Relaxed crystal structures

CdSe (Fm-3m), relaxed in HSE06:
{"group": "Fm-3m", "cell": {"a": 5.685}, "sites": [["Cd", "4a", 0, 0, 0], ["Se", "4b", 0.5, 0.5, 0.5]]}

Cd20PdSe21 (C2/m), relaxed in HSE06:
{"group": "C2/m", "cell": {"a": 17.699, "b": 12.048, "c": 9.836, "beta": 112.47}, "sites": [["Pd", "2a", 0, 0, 0], ["Cd", "4g", 0, 0.3255, 0], ["Cd", "4i", 0.2927, 0, 0.86], ["Cd", "4i", 0.5752, 0, 0.7112], ["Cd", "4i", 0.8574, 0, 0.5684], ["Cd", "8j", 0.2907, 0.3342, 0.8624], ["Cd", "8j", 0.5717, 0.3369, 0.717], ["Cd", "8j", 0.1457, 0.3392, 0.4365], ["Se", "4i", 0.1615, 0, 0.9208], ["Se", "4i", 0.4212, 0, 0.7772], ["Se", "4i", 0.7177, 0, 0.6558], ["Se", "2c", 0, 0, 0.5], ["Se", "4h", 0, 0.3345, 0.5], ["Se", "8j", 0.1354, 0.3293, 0.9247], ["Se", "8j", 0.064, 0.1445, 0.1926], ["Se", "8j", 0.7111, 0.3257, 0.6325]]}

Cd21PtSe22 (P-1), relaxed in HSE06:
{"group": "P-1", "cell": {"a": 11.342, "b": 10.75, "c": 10.705, "alpha": 86.46, "beta": 105.1, "gamma": 57.79}, "sites": [["Pt", "1a", 0, 0, 0], ["Cd", "1d", 0.5, 0, 0], ["Cd", "2i", 0.3293, 0.6227, 0.5537], ["Cd", "2i", 0.6425, 0.263, 0.1035], ["Cd", "2i", 0.9563, 0.9072, 0.6375], ["Cd", "2i", 0.2646, 0.5636, 0.1677], ["Cd", "2i", 0.599, 0.1685, 0.7218], ["Cd", "2i", 0.9097, 0.8291, 0.2579], ["Cd", "2i", 0.2372, 0.434, 0.8133], ["Cd", "2i", 0.55, 0.0868, 0.3732], ["Cd", "2i", 0.8641, 0.7229, 0.9022], ["Cd", "2i", 0.1677, 0.3854, 0.4351], ["Se", "2i", 0.186, 0.785, 0.3086], ["Se", "2i", 0.234, 0.97, 0.0104], ["Se", "2i", 0.919, 0.2276, 0.0885], ["Se", "2i", 0.4603, 0.4832, 0.8106], ["Se", "2i", 0.807, 0.0674, 0.3686], ["Se", "2i", 0.431, 0.3433, 0.4672], ["Se", "2i", 0.0678, 0.6233, 0.568], ["Se", "2i", 0.3665, 0.2978, 0.0793], ["Se", "2i", 0.709, 0.8982, 0.6405], ["Se", "2i", 0.015, 0.5662, 0.1734], ["Se", "2i", 0.3631, 0.1506, 0.753]]}

Cd21NiSe22 (P-1), relaxed in HSE06:
{"group": "P-1", "cell": {"a": 11.278, "b": 10.778, "c": 10.706, "alpha": 86.34, "beta": 105.41, "gamma": 58.26}, "sites": [["Ni", "1a", 0, 0, 0], ["Cd", "1d", 0.5, 0, 0], ["Cd", "2i", 0.3298, 0.6248, 0.5512], ["Cd", "2i", 0.6467, 0.2587, 0.1032], ["Cd", "2i", 0.9622, 0.8978, 0.6367], ["Cd", "2i", 0.2625, 0.5688, 0.1568], ["Cd", "2i", 0.6139, 0.1564, 0.7299], ["Cd", "2i", 0.9138, 0.8171, 0.2804], ["Cd", "2i", 0.2401, 0.4306, 0.8111], ["Cd", "2i", 0.5431, 0.0975, 0.3676], ["Cd", "2i", 0.8655, 0.7184, 0.8993], ["Cd", "2i", 0.1712, 0.3839, 0.4329], ["Se", "2i", 0.1809, 0.7756, 0.2986], ["Se", "2i", 0.2279, 0.9705, 0.0055], ["Se", "2i", 0.9311, 0.2159, 0.0855], ["Se", "2i", 0.4458, 0.491, 0.8123], ["Se", "2i", 0.807, 0.0747, 0.373], ["Se", "2i", 0.4385, 0.3401, 0.4832], ["Se", "2i", 0.0565, 0.6319, 0.5525], ["Se", "2i", 0.3711, 0.2976, 0.0988], ["Se", "2i", 0.7071, 0.9024, 0.6328], ["Se", "2i", 0.001, 0.5593, 0.1732], ["Se", "2i", 0.3615, 0.1491, 0.7562]]}

Cd21Se22S (P-1), relaxed in HSE06:
{"group": "P-1", "cell": {"a": 11.321, "b": 10.706, "c": 10.749, "alpha": 87.28, "beta": 105.33, "gamma": 57.95}, "sites": [["S", "1a", 0, 0, 0], ["Cd", "1d", 0.5, 0, 0], ["Cd", "2i", 0.3314, 0.6231, 0.5559], ["Cd", "2i", 0.6476, 0.2525, 0.1089], ["Cd", "2i", 0.9554, 0.9096, 0.6377], ["Cd", "2i", 0.2628, 0.5681, 0.1629], ["Cd", "2i", 0.6014, 0.1713, 0.723], ["Cd", "2i", 0.9218, 0.8022, 0.2945], ["Cd", "2i", 0.2363, 0.4399, 0.8209], ["Cd", "2i", 0.5464, 0.0885, 0.3684], ["Cd", "2i", 0.8606, 0.7278, 0.9026], ["Cd", "2i", 0.1694, 0.384, 0.4322], ["Se", "2i", 0.1837, 0.7757, 0.3095], ["Se", "2i", 0.2453, 0.9687, 0.0197], ["Se", "2i", 0.914, 0.2379, 0.0879], ["Se", "2i", 0.4497, 0.4877, 0.8116], ["Se", "2i", 0.8092, 0.0722, 0.3668], ["Se", "2i", 0.4366, 0.3389, 0.4739], ["Se", "2i", 0.0616, 0.6281, 0.5591], ["Se", "2i", 0.3721, 0.295, 0.0963], ["Se", "2i", 0.7122, 0.901, 0.6359], ["Se", "2i", 0.0036, 0.5608, 0.1708], ["Se", "2i", 0.3592, 0.1524, 0.7553]]}

Cd23PtSe24 (C2/m), no spin, relaxed in HSE06:
{"group": "C2/m", "cell": {"a": 18.167, "b": 12.02, "c": 14.165, "beta": 132.71}, "sites": [["Pt", "2a", 0, 0, 0], ["Cd", "4g", 0, 0.3322, 0], ["Cd", "2c", 0, 0, 0.5], ["Cd", "4h", 0, 0.3317, 0.5], ["Cd", "4i", 0.2485, 0, 0.8613], ["Cd", "4i", 0.5017, 0, 0.7478], ["Cd", "4i", 0.7397, 0, 0.6286], ["Cd", "8j", 0.246, 0.3318, 0.8777], ["Cd", "8j", 0.4932, 0.3432, 0.7691], ["Cd", "8j", 0.2568, 0.3416, 0.3891], ["Se", "4i", 0.1561, 0, 0.9424], ["Se", "4i", 0.3734, 0, 0.8245], ["Se", "4i", 0.615, 0, 0.6769], ["Se", "4i", 0.9066, 0, 0.5859], ["Se", "8j", 0.1119, 0.3236, 0.918], ["Se", "8j", 0.1153, 0.1429, 0.1606], ["Se", "8j", 0.6403, 0.3208, 0.6798], ["Se", "8j", 0.8627, 0.3411, 0.5655]]}

Cd23PtSe24 (C2/m), relaxed in HSE06:
{"group": "C2/m", "cell": {"a": 18.167, "b": 12.019, "c": 14.164, "beta": 132.71}, "sites": [["Pt", "2a", 0, 0, 0], ["Cd", "4g", 0, 0.3321, 0], ["Cd", "2c", 0, 0, 0.5], ["Cd", "4h", 0, 0.3318, 0.5], ["Cd", "4i", 0.2484, 0, 0.8611], ["Cd", "4i", 0.5017, 0, 0.7478], ["Cd", "4i", 0.7396, 0, 0.6286], ["Cd", "8j", 0.246, 0.3318, 0.8777], ["Cd", "8j", 0.4931, 0.3432, 0.7691], ["Cd", "8j", 0.2568, 0.3415, 0.3891], ["Se", "4i", 0.156, 0, 0.9422], ["Se", "4i", 0.3735, 0, 0.8247], ["Se", "4i", 0.6151, 0, 0.6769], ["Se", "4i", 0.9065, 0, 0.5858], ["Se", "8j", 0.112, 0.3236, 0.9179], ["Se", "8j", 0.1153, 0.1429, 0.1606], ["Se", "8j", 0.6403, 0.3207, 0.6798], ["Se", "8j", 0.8627, 0.3411, 0.5655]]}

CdSe (C2/m), no spin, relaxed in HSE06:
{"group": "C2/m", "cell": {"a": 7.01, "b": 4.02, "c": 8.09, "beta": 125.71}, "sites": [["Cd", "2a", 0, 0, 0], ["Cd", "2c", 0, 0, 0.5], ["Se", "4i", 0.481, 0, 0.2502]]}

Cd23PtSe24 (P-1), relaxed in HSE06:
{"group": "P-1", "cell": {"a": 10.885, "b": 10.843, "c": 12.527, "alpha": 69.8, "beta": 105.49, "gamma": 70.85}, "sites": [["Pt", "1a", 0, 0, 0], ["Cd", "1f", 0.5, 0, 0.5], ["Cd", "2i", 0.1853, 0.9187, 0.61], ["Cd", "2i", 0.4359, 0.8147, 0.2499], ["Cd", "2i", 0.5695, 0.7485, 0.8674], ["Cd", "2i", 0.8162, 0.6931, 0.488], ["Cd", "2i", 0.0368, 0.5703, 0.123], ["Cd", "2i", 0.2197, 0.5292, 0.7562], ["Cd", "2i", 0.4988, 0.4009, 0.3976], ["Cd", "2i", 0.6982, 0.3175, -0.0138], ["Cd", "2i", 0.8927, 0.2582, 0.6413], ["Cd", "2i", 0.1066, 0.1451, 0.2437], ["Cd", "2i", 0.2939, 0.1022, 0.8968], ["Se", "2i", 0.1136, 0.9188, 0.7912], ["Se", "2i", 0.7953, 0.2278, 0.8194], ["Se", "2i", 0.1266, 0.1435, 0.0309], ["Se", "2i", 0.3086, 0.8905, 0.4626], ["Se", "2i", 0.4823, 0.8212, 0.0385], ["Se", "2i", 0.776, 0.6956, 0.6938], ["Se", "2i", 0.8915, 0.6448, 0.3058], ["Se", "2i", 0.1859, 0.4944, 0.9681], ["Se", "2i", 0.3558, 0.4487, 0.5302], ["Se", "2i", 0.5392, 0.4276, 0.194], ["Se", "2i", 0.9685, 0.2257, 0.4655], ["Se", "2i", 0.4424, 0.0281, 0.6933]]}

Cd23PtSe24 (Cm), relaxed in HSE06:
{"group": "Cm", "cell": {"a": 17.984, "b": 12.116, "c": 14.124, "beta": 131}, "sites": [["Pt", "2a", 0.2089, 0, 0.1788], ["Cd", "2a", 0.2538, 0, 0.875], ["Cd", "2a", 0.4945, 0, 0.7548], ["Cd", "2a", 0.747, 0, 0.5743], ["Cd", "2a", 0, 0, 0.4998], ["Cd", "2a", 0.2687, 0, 0.411], ["Cd", "2a", 0.4815, 0, 0.239], ["Cd", "2a", 0.7664, 0, 0.1586], ["Cd", "4b", 0.0214, 0.3465, 0.0243], ["Cd", "4b", 0.24, 0.3412, 0.8671], ["Cd", "4b", 0.5017, 0.3486, 0.7824], ["Cd", "4b", 0.7272, 0.33, 0.5939], ["Cd", "4b", 0.0158, 0.334, 0.5042], ["Cd", "4b", 0.2452, 0.3028, 0.3612], ["Cd", "4b", 0.4937, 0.3437, 0.226], ["Cd", "4b", 0.7623, 0.3156, 0.1242], ["Se", "2a", 0.1443, 0, 0.9452], ["Se", "2a", 0.4006, 0, 0.8501], ["Se", "2a", 0.6, 0, 0.6822], ["Se", "2a", 0.9116, 0, 0.5983], ["Se", "2a", 0.1036, 0, 0.4173], ["Se", "2a", 0.3933, 0, 0.3391], ["Se", "2a", 0.6533, 0, 0.2132], ["Se", "2a", 0.8484, 0, 0.0624], ["Se", "4b", 0.1183, 0.3191, 0.9266], ["Se", "4b", 0.8643, 0.0991, 0.8154], ["Se", "4b", 0.6465, 0.3277, 0.6921], ["Se", "4b", 0.8612, 0.3273, 0.5757], ["Se", "4b", 0.1197, 0.341, 0.4197], ["Se", "4b", 0.3815, 0.3224, 0.3323], ["Se", "4b", 0.6113, 0.3329, 0.1711], ["Se", "4b", 0.8804, 0.3287, 0.0656]]}
